Relaxed structures: Ia-3 Gd2O3(110) on Fm-3m Cs2GeF6(110)

2 cells of Gd2O3(110) on 3 of Cs2GeF6(110), with [001] along [1-1-2]; the film is strained by +1.0% and +1.0% in the plane and −0.6% along its normal. The learned potential PET-MAD placed the film on the substrate, for up to three pairs of terminations. DFT then relaxed up to 6 Å on each side of the interface, with the rest of the substrate held and the rest of the film rigid, and the same atoms of each slab alone.

The strained slab of Ia-3 Gd2O3(110) alone (80 Gd and 120 O atoms), relaxed in r2SCAN+rVV10:
200
Lattice="6.248 8.8361 0 -12.4961 8.8361 0 0 0 30.24" pbc="T T F"
O -1.062 1.556 6.545
Gd -7.939 7.473 6.539
Gd 1.433 7.474 6.539
O -4.186 10.392 6.545
O -7.573 11.911 6.481
O 1.799 11.911 6.481
O -5.707 7.462 6.609
O 3.665 7.462 6.609
Gd -5.246 5.207 6.747
O -10.156 7.861 6.749
O -0.784 7.861 6.749
Gd -8.37 14.043 6.747
O -7.627 5.406 6.846
O 1.745 5.406 6.846
Gd -11.524 9.627 6.761
Gd -2.152 9.627 6.761
Gd -2.263 3.418 6.923
O -3.109 5.547 6.918
Gd -5.387 12.254 6.923
O -6.233 14.383 6.918
Gd -5.229 8.975 8.135
Gd 4.144 8.975 8.135
O -10.505 10.947 8.115
O -1.132 10.947 8.115
O -7.618 8.773 8.255
O 1.754 8.773 8.255
O -0.863 4.527 8.404
Gd -1.869 6.584 8.378
Gd -8.2 11.025 8.436
Gd 1.172 11.025 8.436
O -3.987 13.363 8.404
Gd -4.993 15.42 8.378
O -2.96 8.686 8.537
O -6.084 17.522 8.537
Gd 1.359 4.256 8.722
Gd -1.765 13.092 8.722
O -2.805 2.32 8.774
O -5.632 4.409 8.763
O -5.929 11.156 8.774
O -8.757 13.245 8.763
O -2.988 5.523 10.2
O -5.58 7.925 10.173
O 3.792 7.926 10.173
Gd -11.076 9.774 10.162
Gd -1.704 9.774 10.162
O -6.112 14.359 10.201
O -10.216 7.59 10.308
O -0.844 7.59 10.308
Gd -1.729 3.616 10.37
O -7.631 5.75 10.426
O 1.741 5.75 10.426
Gd -7.968 8.001 10.377
Gd 1.404 8.001 10.377
Gd -4.853 12.453 10.37
O 0.506 3.014 10.539
O -8.882 10.202 10.518
O 0.49 10.202 10.518
O -2.618 11.85 10.539
Gd -5.235 5.687 10.593
Gd -8.359 14.523 10.593
O -2.585 2.192 11.919
O -5.709 11.029 11.919
Gd -2.136 6.769 12.004
O -12.112 9.06 12.007
O -2.74 9.06 12.007
Gd -5.26 15.605 12.004
O -8.98 12.936 12.145
O 0.392 12.936 12.145
Gd 1.207 4.419 12.237
Gd -5.04 8.837 12.236
Gd 4.332 8.837 12.236
Gd -1.917 13.255 12.237
O -1.103 4.739 12.329
O -4.227 13.575 12.329
O -7.34 8.615 12.465
O 2.032 8.615 12.465
Gd -7.944 10.907 12.469
Gd 1.428 10.907 12.469
O -4.373 6.648 12.553
O -7.497 15.484 12.553
Gd -1.706 3.164 13.886
Gd -4.83 12 13.886
O -7.482 5.813 13.952
O 1.89 5.813 13.952
O -1.238 7.48 13.962
O -4.362 16.316 13.962
O 0.662 3.099 14.053
Gd -5.245 5.239 14.12
Gd -11.481 9.669 14.119
Gd -2.11 9.669 14.119
O -2.462 11.935 14.053
Gd -8.369 14.075 14.12
O -9.226 10.092 14.183
O 0.146 10.092 14.183
O -3.954 3.32 14.286
O -4.466 9.761 14.276
O 4.906 9.761 14.276
O -7.078 12.156 14.286
Gd -8.376 7.884 14.351
Gd 0.996 7.884 14.351
O -4.204 6.529 15.684
O -7.328 15.365 15.684
O -1.359 4.384 15.773
Gd 1.002 4.578 15.769
O -4.483 13.22 15.773
Gd -2.122 13.414 15.769
O -7.095 8.978 15.909
O 2.277 8.978 15.909
Gd -1.915 6.628 16.001
Gd -8.166 11.049 16.002
Gd 1.206 11.049 16.002
Gd -5.039 15.464 16.001
O -9.237 13.12 16.096
O 0.135 13.12 16.096
Gd -4.834 8.677 16.233
Gd 4.538 8.677 16.233
O -11.846 8.872 16.229
O -2.474 8.872 16.229
O -9.001 6.729 16.319
O 0.371 6.729 16.319
O 0.632 3.496 17.727
Gd -4.828 5.377 17.652
O -9.252 9.939 17.715
O 0.12 9.939 17.715
O -2.492 12.332 17.727
Gd -7.952 14.213 17.652
O -3.979 3.166 17.819
O -7.103 12.002 17.819
O -1.37 1.32 17.949
Gd -1.725 3.588 17.885
Gd -7.961 8.021 17.883
Gd 1.411 8.021 17.883
O -4.494 10.156 17.949
Gd -4.849 12.424 17.885
O -2.595 5.779 18.041
O -5.719 14.615 18.041
O -5.722 7.444 18.051
O 3.651 7.445 18.051
Gd -11.502 10.092 18.116
Gd -2.13 10.092 18.116
O -8.851 6.631 19.392
O 0.521 6.631 19.392
O -5.886 4.632 19.469
Gd -8.395 11.185 19.484
Gd 0.977 11.185 19.484
O -9.01 13.468 19.469
O -2.727 8.504 19.646
O -5.851 17.34 19.646
Gd 1.21 4.417 19.692
Gd -5.034 8.838 19.706
Gd 4.338 8.838 19.706
Gd -1.914 13.253 19.692
O -7.341 9.177 19.783
O 2.031 9.177 19.783
Gd -1.666 6.492 19.913
Gd -4.79 15.328 19.913
O -1.067 4.217 19.967
O -10.639 11.052 20.041
O -1.267 11.052 20.041
O -4.191 13.053 19.967
O -1.231 1.406 21.43
O -4.304 3.115 21.367
Gd -7.921 7.634 21.356
Gd 1.451 7.634 21.356
O -4.355 10.242 21.43
O -7.428 11.951 21.367
O -5.604 7.515 21.452
O 3.768 7.515 21.452
Gd -5.22 5.285 21.575
Gd -8.344 14.12 21.575
O -7.572 5.365 21.671
O 1.8 5.366 21.671
O -2.947 5.674 21.672
Gd -11.519 9.637 21.675
Gd -2.147 9.637 21.675
O -6.071 14.51 21.672
O -10.202 7.73 21.755
O -0.83 7.73 21.755
Gd -2.041 3.497 21.951
Gd -5.165 12.333 21.951
O -10.463 11.016 23.035
O -1.091 11.016 23.035
O -7.566 8.931 23.057
O 1.806 8.931 23.057
Gd -5.282 9.104 23.102
Gd 4.09 9.104 23.102
Gd -1.895 6.651 23.245
Gd -5.019 15.487 23.245
O -0.689 4.748 23.338
Gd -8.089 11.098 23.255
Gd 1.283 11.098 23.255
O -3.813 13.584 23.338
Gd 1.51 4.189 23.425
O -3.182 8.391 23.391
Gd -1.614 13.025 23.425
O -6.306 17.227 23.391
O -2.805 2.289 23.633
O -5.692 4.436 23.562
O -5.929 11.125 23.633
O -8.816 13.272 23.562
